Relaxed structures: P63/mmc Ta4AlC3(0001) on F-43m GaSb(110)

16 cells of Ta4AlC3(0001) on 5 of GaSb(110), with [11-20] along [001]; the film is strained by +0.0% and −2.0% in the plane and +1.2% along its normal. The learned potential PET-MAD placed the film on the substrate, for up to three pairs of terminations. DFT then relaxed up to 6 Å on each side of the interface, with the rest of the substrate held and the rest of the film rigid, and the same atoms of each slab alone.

The interface (16 Al, 48 C, 55 Ga, 55 Sb and 64 Ta atoms), relaxed in r2SCAN+rVV10:
238
Lattice="0 6.1097 0 -21.6011 0 0 0 0 48" pbc="T T F"
Sb -19.446 1.736 6.921
Sb -15.126 1.736 6.921
Sb -10.806 1.736 6.921
Sb -6.486 1.736 6.921
Sb -2.166 1.736 6.921
Ga -17.288 0.458 7.701
Ga -12.968 0.458 7.701
Ga -8.648 0.458 7.701
Ga -4.328 0.458 7.701
Ga -0.007 0.458 7.701
Ga -19.436 3.026 9.259
Ga -15.116 3.026 9.259
Ga -10.796 3.026 9.259
Ga -6.476 3.026 9.259
Ga -2.155 3.026 9.259
Sb -21.598 4.568 9.387
Sb -17.278 4.568 9.387
Sb -12.958 4.568 9.387
Sb -8.637 4.568 9.387
Sb -4.317 4.568 9.387
Ga -21.598 0.015 11.53
Ga -17.278 0.015 11.53
Ga -12.958 0.015 11.53
Ga -8.637 0.015 11.53
Ga -4.317 0.015 11.53
Sb -19.438 1.552 11.494
Sb -15.118 1.552 11.494
Sb -10.797 1.552 11.494
Sb -6.477 1.552 11.494
Sb -2.157 1.552 11.494
Ga -19.441 3.055 13.676
Ga -15.121 3.055 13.676
Ga -10.8 3.055 13.676
Ga -6.48 3.055 13.676
Ga -2.16 3.055 13.676
Sb -17.281 4.582 13.676
Sb -12.961 4.582 13.676
Sb -8.64 4.582 13.676
Sb -4.32 4.582 13.676
Sb 0 4.582 13.676
Ga -17.281 0 15.836
Ga -12.961 0 15.836
Ga -8.64 0 15.836
Ga -4.32 0 15.836
Ga 0 0 15.836
Sb -19.441 1.527 15.836
Sb -15.121 1.527 15.836
Sb -10.8 1.527 15.836
Sb -6.48 1.527 15.836
Sb -2.16 1.527 15.836
Ga -19.441 3.055 17.996
Ga -15.121 3.055 17.996
Ga -10.8 3.055 17.996
Ga -6.48 3.055 17.996
Ga -2.16 3.055 17.996
Sb -17.281 4.582 17.996
Sb -12.961 4.582 17.996
Sb -8.64 4.582 17.996
Sb -4.32 4.582 17.996
Sb 0 4.582 17.996
Ga -17.281 0 20.156
Ga -12.961 0 20.156
Ga -8.64 0 20.156
Ga -4.32 0 20.156
Ga 0 0 20.156
Sb -19.441 1.527 20.156
Sb -15.121 1.527 20.156
Sb -10.8 1.527 20.156
Sb -6.48 1.527 20.156
Sb -2.16 1.527 20.156
Ga -19.441 3.055 22.316
Ga -15.121 3.055 22.316
Ga -10.8 3.055 22.316
Ga -6.48 3.055 22.316
Ga -2.16 3.055 22.316
Sb -17.281 4.582 22.316
Sb -12.961 4.582 22.316
Sb -8.64 4.582 22.316
Sb -4.32 4.582 22.316
Sb 0 4.582 22.316
Ga -0.029 0.067 24.413
Sb -19.442 1.491 24.41
Sb -10.778 1.49 24.443
Ga -17.275 0.011 24.469
Ga -12.933 0.011 24.462
Ga -4.359 0.015 24.476
Sb -15.115 1.526 24.492
Sb -6.501 1.526 24.487
Sb -2.183 1.558 24.494
Ga -8.628 6.052 24.518
Ga -19.497 3.139 26.414
Ga -2.112 3.225 26.55
Ga -10.803 2.925 26.641
Ga -15.111 3.175 26.552
Sb -17.343 4.626 26.644
Sb -12.91 4.609 26.629
Sb -21.543 4.767 26.613
Ga -6.437 2.916 26.748
Sb -8.625 4.431 26.656
Sb -4.339 4.616 26.659
Sb -10.705 1.311 28.874
Sb -6.566 1.256 28.946
Sb -19.906 2.368 28.955
Sb -2.296 2.36 29.029
Sb -14.87 2.346 29.053
Ga -8.947 5.343 29.061
Ga -20.761 5.428 29.106
Ga -17.98 5.361 29.11
Ga -3.98 5.444 29.137
Ga -13.234 5.453 29.102
Ta -19.302 0.93 31.239
Ta -8.508 1.003 31.222
Ta -0.396 2.482 31.206
Ta -19.315 4.005 31.228
Ta -11.201 5.573 31.222
Ta -5.818 5.566 31.24
Ta -13.902 0.955 31.275
Ta -3.091 0.955 31.268
Ta -16.598 2.482 31.256
Ta -11.187 2.513 31.291
Ta -5.838 2.526 31.289
Ta -13.9 4.006 31.27
Ta -8.527 4.04 31.299
Ta -3.109 4.004 31.257
Ta -16.612 5.542 31.309
Ta -0.427 5.535 31.351
C -21.092 0.959 32.441
C -15.693 0.981 32.446
C -10.313 0.982 32.448
C -4.918 0.977 32.419
C -18.417 2.477 32.445
C -21.095 4.007 32.45
C -15.705 3.992 32.434
C -7.622 5.573 32.437
C -12.994 2.484 32.453
C -7.595 2.488 32.463
C -2.192 2.484 32.467
C -4.896 4.048 32.452
C -10.302 4.058 32.452
C -18.39 5.527 32.463
C -12.981 5.549 32.468
C -2.232 5.538 32.474
Ta -17.489 0.96 33.741
Ta -6.7 0.962 33.749
Ta -20.213 2.482 33.729
Ta -9.389 2.505 33.744
Ta -4.008 2.496 33.745
Ta -17.493 4.007 33.744
Ta -12.091 4.024 33.742
Ta -6.695 4.032 33.742
Ta -1.297 4.01 33.749
Ta -14.806 5.539 33.742
Ta -9.404 5.573 33.747
Ta -4.012 5.566 33.736
Ta -12.098 0.979 33.754
Ta -1.296 0.963 33.751
Ta -14.797 2.492 33.751
Ta -20.188 5.54 33.757
C -19.286 0.962 35.092
C -13.887 0.961 35.094
C -8.486 0.974 35.099
C -3.087 0.973 35.099
C -16.585 2.487 35.095
C -11.185 2.495 35.098
C -5.787 2.499 35.09
C -0.386 2.49 35.103
C -19.286 4.015 35.092
C -13.886 4.021 35.097
C -8.487 4.031 35.094
C -3.088 4.022 35.09
C -16.591 5.543 35.093
C -0.385 5.544 35.095
C -11.186 5.551 35.094
C -5.791 5.552 35.104
Ta -21.076 0.966 36.422
Ta -15.675 0.966 36.422
Ta -10.275 0.966 36.422
Ta -4.875 0.966 36.422
Ta -18.375 2.493 36.422
Ta -12.975 2.493 36.422
Ta -7.575 2.493 36.422
Ta -2.175 2.493 36.422
Ta -21.076 4.021 36.422
Ta -15.675 4.021 36.422
Ta -10.275 4.021 36.422
Ta -4.875 4.021 36.422
Ta -18.375 5.548 36.422
Ta -12.975 5.548 36.422
Ta -7.575 5.548 36.422
Ta -2.175 5.548 36.422
C -17.471 0.967 37.72
C -12.07 0.967 37.72
C -6.67 0.967 37.72
C -1.27 0.967 37.72
C -20.171 2.495 37.72
C -14.77 2.495 37.72
C -9.37 2.495 37.72
C -3.97 2.495 37.72
C -17.471 4.022 37.72
C -12.07 4.022 37.72
C -6.67 4.022 37.72
C -1.27 4.022 37.72
C -20.171 5.55 37.72
C -14.77 5.55 37.72
C -9.37 5.55 37.72
C -3.97 5.55 37.72
Ta -19.263 0.97 38.933
Ta -13.862 0.97 38.933
Ta -8.462 0.97 38.933
Ta -3.062 0.97 38.933
Ta -16.562 2.497 38.933
Ta -11.162 2.497 38.933
Ta -5.762 2.497 38.933
Ta -0.362 2.497 38.933
Ta -19.263 4.024 38.933
Ta -13.862 4.024 38.933
Ta -8.462 4.024 38.933
Ta -3.062 4.024 38.933
Ta -16.562 5.552 38.933
Ta -11.162 5.552 38.933
Ta -5.762 5.552 38.933
Ta -0.362 5.552 38.933
Al -21.045 0.963 41.139
Al -15.645 0.963 41.139
Al -10.245 0.963 41.139
Al -4.845 0.963 41.139
Al -18.345 2.49 41.139
Al -12.945 2.49 41.139
Al -7.545 2.49 41.139
Al -2.144 2.49 41.139
Al -21.045 4.018 41.139
Al -15.645 4.018 41.139
Al -10.245 4.018 41.139
Al -4.845 4.018 41.139
Al -18.345 5.545 41.139
Al -12.945 5.545 41.139
Al -7.545 5.545 41.139
Al -2.144 5.545 41.139

The strained slab of P63/mmc Ta4AlC3(0001) alone (16 Al, 48 C and 64 Ta atoms), relaxed in r2SCAN+rVV10:
128
Lattice="0 6.1097 0 -21.6011 0 0 0 0 23.04" pbc="T T F"
Ta -19.307 0.992 6.611
Ta -13.907 0.992 6.611
Ta -8.506 0.992 6.611
Ta -3.106 0.992 6.611
Ta -16.607 2.52 6.611
Ta -11.207 2.52 6.611
Ta -5.806 2.52 6.611
Ta -0.406 2.52 6.611
Ta -19.307 4.047 6.611
Ta -13.907 4.047 6.611
Ta -8.507 4.047 6.611
Ta -3.106 4.047 6.611
Ta -16.607 5.574 6.611
Ta -11.207 5.574 6.611
Ta -5.806 5.574 6.611
Ta -0.406 5.574 6.611
C -21.1 0.992 7.774
C -15.7 0.992 7.774
C -10.299 0.992 7.774
C -4.899 0.992 7.774
C -18.4 2.519 7.774
C -13 2.52 7.774
C -7.599 2.519 7.774
C -2.199 2.519 7.774
C -21.1 4.047 7.774
C -15.7 4.047 7.774
C -10.3 4.047 7.774
C -4.899 4.047 7.774
C -18.4 5.574 7.774
C -13 5.574 7.774
C -7.599 5.574 7.774
C -2.199 5.574 7.774
Ta -17.493 0.992 9.078
Ta -12.093 0.992 9.078
Ta -6.692 0.992 9.078
Ta -1.292 0.992 9.078
Ta -20.193 2.52 9.078
Ta -14.793 2.519 9.078
Ta -9.393 2.52 9.078
Ta -3.993 2.519 9.078
Ta -17.493 4.047 9.078
Ta -12.093 4.047 9.078
Ta -6.693 4.047 9.078
Ta -1.292 4.047 9.078
Ta -20.194 5.574 9.078
Ta -14.793 5.574 9.078
Ta -9.393 5.574 9.078
Ta -3.993 5.574 9.078
C -19.287 0.992 10.428
C -13.887 0.992 10.428
C -8.487 0.992 10.428
C -3.087 0.992 10.428
C -16.587 2.519 10.428
C -11.187 2.519 10.428
C -5.787 2.519 10.428
C -0.386 2.519 10.428
C -19.287 4.047 10.428
C -13.887 4.047 10.428
C -8.487 4.047 10.428
C -3.087 4.047 10.428
C -16.587 5.574 10.428
C -11.187 5.574 10.428
C -5.787 5.574 10.428
C -0.386 5.574 10.428
Ta -21.079 0.991 11.753
Ta -15.679 0.991 11.753
Ta -10.278 0.991 11.753
Ta -4.878 0.991 11.753
Ta -18.379 2.519 11.753
Ta -12.979 2.519 11.753
Ta -7.578 2.519 11.753
Ta -2.178 2.519 11.753
Ta -21.079 4.046 11.753
Ta -15.679 4.046 11.753
Ta -10.278 4.046 11.753
Ta -4.878 4.046 11.753
Ta -18.379 5.573 11.753
Ta -12.979 5.573 11.753
Ta -7.578 5.573 11.753
Ta -2.178 5.573 11.753
C -17.474 0.993 13.05
C -12.074 0.993 13.05
C -6.673 0.993 13.05
C -1.273 0.993 13.05
C -20.174 2.52 13.05
C -14.774 2.52 13.05
C -9.374 2.52 13.05
C -3.973 2.52 13.05
C -17.474 4.048 13.05
C -12.074 4.048 13.05
C -6.673 4.048 13.05
C -1.273 4.048 13.05
C -20.174 5.575 13.05
C -14.774 5.575 13.05
C -9.374 5.575 13.05
C -3.973 5.575 13.05
Ta -19.266 0.995 14.263
Ta -13.866 0.995 14.263
Ta -8.466 0.995 14.263
Ta -3.065 0.995 14.263
Ta -16.566 2.522 14.263
Ta -11.166 2.522 14.263
Ta -5.765 2.522 14.263
Ta -0.365 2.522 14.263
Ta -19.266 4.05 14.263
Ta -13.866 4.05 14.263
Ta -8.466 4.05 14.263
Ta -3.065 4.05 14.263
Ta -16.566 5.577 14.263
Ta -11.166 5.577 14.263
Ta -5.765 5.577 14.263
Ta -0.365 5.577 14.263
Al -21.049 0.989 16.469
Al -15.649 0.989 16.469
Al -10.248 0.989 16.469
Al -4.848 0.989 16.469
Al -18.349 2.516 16.469
Al -12.948 2.516 16.469
Al -7.548 2.516 16.469
Al -2.148 2.516 16.469
Al -21.049 4.043 16.469
Al -15.649 4.043 16.469
Al -10.248 4.043 16.469
Al -4.848 4.043 16.469
Al -18.349 5.571 16.469
Al -12.948 5.571 16.469
Al -7.548 5.571 16.469
Al -2.148 5.571 16.469

The interface (16 Al, 48 C, 55 Ga, 55 Sb and 64 Ta atoms), relaxed in r2SCAN+rVV10:
238
Lattice="0 6.1097 0 -21.6011 0 0 0 0 48" pbc="T T F"
Sb -19.446 1.736 6.978
Sb -15.126 1.736 6.978
Sb -10.806 1.736 6.978
Sb -6.486 1.736 6.978
Sb -2.166 1.736 6.978
Ga -17.288 0.458 7.758
Ga -12.968 0.458 7.758
Ga -8.648 0.458 7.758
Ga -4.328 0.458 7.758
Ga -0.007 0.458 7.758
Ga -19.436 3.026 9.316
Ga -15.116 3.026 9.316
Ga -10.796 3.026 9.316
Ga -6.476 3.026 9.316
Ga -2.155 3.026 9.316
Sb -21.598 4.568 9.443
Sb -17.278 4.568 9.443
Sb -12.958 4.568 9.443
Sb -8.637 4.568 9.443
Sb -4.317 4.568 9.443
Ga -21.598 0.015 11.586
Ga -17.278 0.015 11.586
Ga -12.958 0.015 11.586
Ga -8.637 0.015 11.586
Ga -4.317 0.015 11.586
Sb -19.438 1.552 11.55
Sb -15.118 1.552 11.55
Sb -10.797 1.552 11.55
Sb -6.477 1.552 11.55
Sb -2.157 1.552 11.55
Ga -19.441 3.055 13.732
Ga -15.121 3.055 13.732
Ga -10.8 3.055 13.732
Ga -6.48 3.055 13.732
Ga -2.16 3.055 13.732
Sb -17.281 4.582 13.732
Sb -12.961 4.582 13.732
Sb -8.64 4.582 13.732
Sb -4.32 4.582 13.732
Sb 0 4.582 13.732
Ga -17.281 0 15.892
Ga -12.961 0 15.892
Ga -8.64 0 15.892
Ga -4.32 0 15.892
Ga 0 0 15.892
Sb -19.441 1.527 15.892
Sb -15.121 1.527 15.892
Sb -10.8 1.527 15.892
Sb -6.48 1.527 15.892
Sb -2.16 1.527 15.892
Ga -19.441 3.055 18.052
Ga -15.121 3.055 18.052
Ga -10.8 3.055 18.052
Ga -6.48 3.055 18.052
Ga -2.16 3.055 18.052
Sb -17.281 4.582 18.052
Sb -12.961 4.582 18.052
Sb -8.64 4.582 18.052
Sb -4.32 4.582 18.052
Sb 0 4.582 18.052
Ga -17.281 0 20.212
Ga -12.961 0 20.212
Ga -8.64 0 20.212
Ga -4.32 0 20.212
Ga 0 0 20.212
Sb -19.441 1.527 20.212
Sb -15.121 1.527 20.212
Sb -10.8 1.527 20.212
Sb -6.48 1.527 20.212
Sb -2.16 1.527 20.212
Ga -19.441 3.055 22.372
Ga -15.121 3.055 22.372
Ga -10.8 3.055 22.372
Ga -6.48 3.055 22.372
Ga -2.16 3.055 22.372
Sb -17.281 4.582 22.372
Sb -12.961 4.582 22.372
Sb -8.64 4.582 22.372
Sb -4.32 4.582 22.372
Sb 0 4.582 22.372
Ga -17.267 0.028 24.494
Ga -8.631 0.001 24.52
Ga -4.273 0.026 24.52
Sb -19.445 1.526 24.529
Sb -15.099 1.509 24.518
Sb -10.781 1.508 24.494
Sb -6.455 1.508 24.527
Ga -12.938 6.098 24.543
Sb -2.116 1.554 24.551
Ga -21.586 6.076 24.567
Ga -10.836 3.062 26.609
Ga -6.411 3.165 26.569
Sb -17.213 4.615 26.641
Sb -8.635 4.553 26.636
Ga -15.143 3.014 26.675
Ga -19.352 3.084 26.657
Ga -2.115 3.089 26.715
Sb -12.995 4.538 26.682
Sb -4.271 4.655 26.707
Sb -21.538 4.625 26.817
Sb -10.782 1.346 28.614
Ga -8.558 6.043 28.776
Sb -19.075 1.494 28.865
Sb -2.448 1.524 28.887
Sb -6.772 1.958 28.902
Sb -14.799 1.724 28.999
Ga -16.925 5.836 28.993
Ga -4.654 5.98 29.005
Ga -12.316 5.317 29.11
Ga 0 6.105 29.059
Al -10.934 4.534 31.138
Al -0.156 1.428 31.238
Al -5.495 1.513 31.243
Al -16.301 1.619 31.248
Al -10.889 1.575 31.225
Al -19.035 2.95 31.185
Al -8.148 2.955 31.178
Al -2.738 2.999 31.177
Al -13.657 3.059 31.159
Al -16.41 4.584 31.175
Al -0.238 4.642 31.161
Al -5.468 4.674 31.193
Al -8.221 5.914 31.221
Al -2.823 5.938 31.221
Al -13.613 6.038 31.19
Al -18.972 6.066 31.238
Ta -19.948 1.493 33.414
Ta -14.543 1.489 33.423
Ta -9.127 1.479 33.394
Ta -3.735 1.476 33.397
Ta -17.256 3.048 33.407
Ta -11.852 3.031 33.393
Ta -6.427 3.04 33.417
Ta -1.041 3.027 33.407
Ta -19.953 4.547 33.385
Ta -14.564 4.543 33.39
Ta -9.139 4.52 33.415
Ta -3.738 4.523 33.437
Ta -17.245 6.101 33.426
Ta -11.831 6.077 33.403
Ta -6.436 6.079 33.415
Ta -1.05 6.074 33.437
C -18.153 1.508 34.63
C -12.74 1.494 34.614
C -7.339 1.499 34.623
C -1.95 1.499 34.633
C -20.844 3.027 34.626
C -15.453 3.024 34.625
C -10.054 3.002 34.622
C -4.642 3.005 34.633
C -1.943 4.54 34.644
C -18.153 4.561 34.629
C -12.755 4.553 34.618
C -7.351 4.551 34.629
C -20.847 6.069 34.629
C -15.447 6.075 34.624
C -10.036 6.067 34.617
C -4.642 6.068 34.631
Ta -16.349 1.497 35.914
Ta -10.951 1.49 35.904
Ta -5.546 1.491 35.911
Ta -0.149 1.495 35.913
Ta -19.05 3.023 35.91
Ta -13.645 3.021 35.906
Ta -8.251 3.018 35.912
Ta -2.851 3.015 35.917
Ta -10.949 4.545 35.907
Ta -5.555 4.545 35.917
Ta -0.148 4.548 35.916
Ta -16.346 4.553 35.913
Ta -19.053 6.077 35.912
Ta -13.65 6.077 35.906
Ta -8.25 6.074 35.91
Ta -2.851 6.072 35.918
C -19.958 1.493 37.247
C -14.558 1.493 37.247
C -9.158 1.493 37.247
C -3.757 1.493 37.247
C -17.258 3.02 37.247
C -11.858 3.02 37.247
C -6.457 3.02 37.247
C -1.057 3.02 37.247
C -19.958 4.548 37.247
C -14.558 4.548 37.247
C -9.158 4.548 37.247
C -3.757 4.548 37.247
C -17.258 6.075 37.247
C -11.858 6.075 37.247
C -6.457 6.075 37.247
C -1.057 6.075 37.247
Ta -18.168 1.495 38.584
Ta -12.768 1.495 38.584
Ta -7.367 1.495 38.584
Ta -1.967 1.495 38.584
Ta -20.868 3.022 38.584
Ta -15.468 3.022 38.584
Ta -10.067 3.022 38.584
Ta -4.667 3.022 38.584
Ta -18.168 4.55 38.584
Ta -12.768 4.55 38.584
Ta -7.367 4.55 38.584
Ta -1.967 4.55 38.584
Ta -20.868 6.077 38.584
Ta -15.468 6.077 38.584
Ta -10.067 6.077 38.584
Ta -4.667 6.077 38.584
C -16.377 1.496 39.878
C -10.976 1.496 39.878
C -5.576 1.496 39.878
C -0.176 1.496 39.878
C -19.077 3.024 39.878
C -13.676 3.024 39.878
C -8.276 3.024 39.878
C -2.876 3.024 39.878
C -16.377 4.551 39.878
C -10.976 4.551 39.878
C -5.576 4.551 39.878
C -0.176 4.551 39.878
C -19.077 6.079 39.878
C -13.676 6.079 39.878
C -8.276 6.079 39.878
C -2.876 6.079 39.878
Ta -19.983 1.497 41.096
Ta -14.583 1.497 41.096
Ta -9.182 1.497 41.096
Ta -3.782 1.497 41.096
Ta -17.283 3.025 41.096
Ta -11.882 3.025 41.096
Ta -6.482 3.025 41.096
Ta -1.082 3.025 41.096
Ta -19.983 4.552 41.096
Ta -14.583 4.552 41.096
Ta -9.182 4.552 41.096
Ta -3.782 4.552 41.096
Ta -17.283 6.079 41.096
Ta -11.882 6.079 41.096
Ta -6.482 6.079 41.096
Ta -1.082 6.079 41.096

The strained slab of P63/mmc Ta4AlC3(0001) alone (16 Al, 48 C and 64 Ta atoms), relaxed in r2SCAN+rVV10:
128
Lattice="0 6.1097 0 -21.6011 0 0 0 0 23.04" pbc="T T F"
Al -16.291 1.503 6.522
Al -10.889 1.503 6.522
Al -5.491 1.503 6.521
Al -0.092 1.501 6.522
Al -18.988 3.03 6.522
Al -13.591 3.03 6.522
Al -8.191 3.03 6.522
Al -2.789 3.03 6.521
Al -16.289 4.558 6.522
Al -10.889 4.558 6.521
Al -5.488 4.558 6.522
Al -0.089 4.56 6.522
Al -18.993 6.085 6.521
Al -13.591 6.085 6.522
Al -8.19 6.086 6.522
Al -2.789 6.085 6.522
Ta -19.896 1.503 8.784
Ta -14.496 1.503 8.784
Ta -9.095 1.503 8.784
Ta -3.695 1.503 8.783
Ta -17.196 3.031 8.784
Ta -11.796 3.031 8.783
Ta -6.395 3.031 8.784
Ta -0.995 3.031 8.784
Ta -19.896 4.558 8.784
Ta -14.496 4.558 8.784
Ta -9.095 4.558 8.784
Ta -3.695 4.558 8.784
Ta -17.196 6.086 8.784
Ta -11.795 6.086 8.783
Ta -6.395 6.086 8.784
Ta -0.995 6.086 8.784
C -18.101 1.503 9.997
C -12.701 1.503 9.996
C -7.3 1.503 9.997
C -1.9 1.504 9.997
C -20.801 3.031 9.996
C -15.401 3.031 9.997
C -10.001 3.031 9.997
C -4.6 3.031 9.997
C -18.101 4.558 9.997
C -12.7 4.558 9.996
C -7.3 4.558 9.997
C -1.9 4.558 9.997
C -20.801 6.086 9.997
C -15.401 6.086 9.997
C -10.001 6.085 9.997
C -4.6 6.086 9.997
Ta -16.305 1.503 11.286
Ta -10.905 1.503 11.286
Ta -5.504 1.503 11.286
Ta -0.104 1.503 11.286
Ta -19.005 3.031 11.286
Ta -13.604 3.031 11.286
Ta -8.204 3.031 11.286
Ta -2.804 3.03 11.286
Ta -16.305 4.558 11.286
Ta -10.905 4.558 11.286
Ta -5.504 4.558 11.286
Ta -0.104 4.558 11.286
Ta -19.005 6.085 11.286
Ta -13.604 6.085 11.286
Ta -8.204 6.085 11.286
Ta -2.804 6.086 11.286
C -19.913 1.503 12.62
C -14.513 1.503 12.62
C -9.112 1.503 12.62
C -3.712 1.503 12.62
C -17.213 3.031 12.62
C -11.812 3.031 12.62
C -6.412 3.031 12.62
C -1.012 3.031 12.62
C -19.913 4.558 12.62
C -14.513 4.558 12.62
C -9.112 4.558 12.62
C -3.712 4.558 12.62
C -17.213 6.085 12.62
C -11.812 6.085 12.62
C -6.412 6.085 12.62
C -1.012 6.085 12.62
Ta -18.122 1.505 13.957
Ta -12.722 1.505 13.957
Ta -7.322 1.505 13.957
Ta -1.922 1.505 13.957
Ta -20.823 3.033 13.957
Ta -15.422 3.033 13.957
Ta -10.022 3.033 13.957
Ta -4.622 3.033 13.957
Ta -18.122 4.56 13.957
Ta -12.722 4.56 13.957
Ta -7.322 4.56 13.957
Ta -1.922 4.56 13.957
Ta -20.823 6.088 13.957
Ta -15.422 6.088 13.957
Ta -10.022 6.088 13.957
Ta -4.622 6.088 13.957
C -16.331 1.507 15.25
C -10.931 1.507 15.25
C -5.531 1.507 15.25
C -0.13 1.507 15.25
C -19.031 3.034 15.25
C -13.631 3.034 15.25
C -8.231 3.034 15.25
C -2.83 3.034 15.25
C -16.331 4.562 15.25
C -10.931 4.562 15.25
C -5.531 4.562 15.25
C -0.13 4.562 15.25
C -19.031 6.089 15.25
C -13.631 6.089 15.25
C -8.231 6.089 15.25
C -2.83 6.089 15.25
Ta -19.938 1.508 16.469
Ta -14.537 1.508 16.469
Ta -9.137 1.508 16.469
Ta -3.737 1.508 16.469
Ta -17.237 3.035 16.469
Ta -11.837 3.035 16.469
Ta -6.437 3.035 16.469
Ta -1.037 3.035 16.469
Ta -19.938 4.563 16.469
Ta -14.537 4.563 16.469
Ta -9.137 4.563 16.469
Ta -3.737 4.563 16.469
Ta -17.237 6.09 16.469
Ta -11.837 6.09 16.469
Ta -6.437 6.09 16.469
Ta -1.037 6.09 16.469
